Relaxed structures: P42/nmc HfO2(001) on P-4m2 AlGaAs2(001) [zincblende (100)]

5 cells of HfO2(001) on 4 of AlGaAs2(001), with [120] along [010]; the film is strained by +0.3% and +0.3% in the plane and +0.1% along its normal. The learned potential PET-MAD placed the film on the substrate, for up to three pairs of terminations. DFT then relaxed up to 6 Å on each side of the interface, with the rest of the substrate held and the rest of the film rigid, and the same atoms of each slab alone.

The strained slab of P42/nmc HfO2(001) alone (35 Hf and 70 O atoms), relaxed in r2SCAN+rVV10:
105
Lattice="0 7.9918 0 -7.9918 0 0 0 0 30.72" pbc="T T F"
O -5.389 0.582 6.601
O -0.594 2.181 6.6
O -3.791 3.78 6.599
O -6.987 5.378 6.599
O -2.192 6.976 6.6
Hf -7.018 1.396 7.523
Hf -2.223 2.995 7.523
Hf -5.42 4.593 7.523
Hf -0.624 6.191 7.523
Hf -3.82 7.789 7.524
O -2.888 1.33 8.435
O -6.084 2.928 8.436
O -1.29 4.527 8.435
O -4.486 6.123 8.436
O -7.683 7.723 8.437
O -5.151 0.463 9.242
O -0.356 2.062 9.242
O -3.553 3.66 9.242
O -6.751 5.259 9.241
O -1.956 6.858 9.242
Hf -0.98 0.375 10.199
Hf -4.177 1.973 10.199
Hf -7.374 3.572 10.199
Hf -2.579 5.17 10.198
Hf -5.776 6.768 10.199
O -2.592 1.193 11.184
O -5.789 2.791 11.184
O -0.994 4.39 11.184
O -4.191 5.988 11.184
O -7.387 7.587 11.185
O -4.984 0.381 11.793
O -0.189 1.98 11.793
O -3.386 3.577 11.793
O -6.582 5.176 11.793
O -1.787 6.775 11.793
Hf -6.608 1.129 12.798
Hf -1.813 2.727 12.798
Hf -5.01 4.326 12.798
Hf -0.215 5.924 12.798
Hf -3.411 7.522 12.798
O -2.61 1.127 13.832
O -5.807 2.726 13.832
O -1.012 4.324 13.832
O -4.208 5.923 13.832
O -7.405 7.521 13.832
O -5.007 0.329 14.342
O -0.212 1.927 14.342
O -3.409 3.526 14.342
O -6.605 5.124 14.342
O -1.81 6.722 14.342
Hf -1.012 0.33 15.376
Hf -4.209 1.929 15.376
Hf -7.406 3.527 15.376
Hf -2.611 5.125 15.376
Hf -5.808 6.724 15.376
O -2.612 1.127 16.41
O -5.809 2.725 16.41
O -1.014 4.324 16.41
O -4.21 5.922 16.41
O -7.407 7.521 16.41
O -5.009 0.329 16.92
O -0.214 1.927 16.92
O -3.411 3.526 16.92
O -6.607 5.124 16.92
O -1.812 6.723 16.92
Hf -6.608 1.129 17.953
Hf -1.813 2.727 17.953
Hf -5.01 4.326 17.953
Hf -0.215 5.924 17.953
Hf -3.411 7.522 17.953
O -2.606 1.126 18.96
O -5.803 2.724 18.96
O -1.008 4.322 18.96
O -4.205 5.921 18.96
O -7.401 7.519 18.96
O -5.005 0.325 19.566
O -0.21 1.923 19.566
O -3.407 3.522 19.566
O -6.604 5.12 19.566
O -1.808 6.719 19.566
Hf -1.015 0.331 20.56
Hf -4.212 1.929 20.56
Hf -7.408 3.528 20.56
Hf -2.613 5.126 20.56
Hf -5.81 6.724 20.56
O -2.625 1.104 21.529
O -5.822 2.702 21.529
O -1.027 4.3 21.529
O -4.224 5.899 21.529
O -7.42 7.497 21.529
O -5.025 0.296 22.269
O -0.23 1.895 22.269
O -3.426 3.493 22.269
O -6.623 5.092 22.269
O -1.828 6.69 22.269
Hf -6.621 1.101 23.196
Hf -1.826 2.7 23.196
Hf -5.023 4.298 23.196
Hf -0.228 5.896 23.196
Hf -3.425 7.495 23.196
O -2.63 1.102 24.136
O -5.827 2.7 24.136
O -1.032 4.299 24.136
O -4.228 5.897 24.136
O -7.425 7.495 24.136
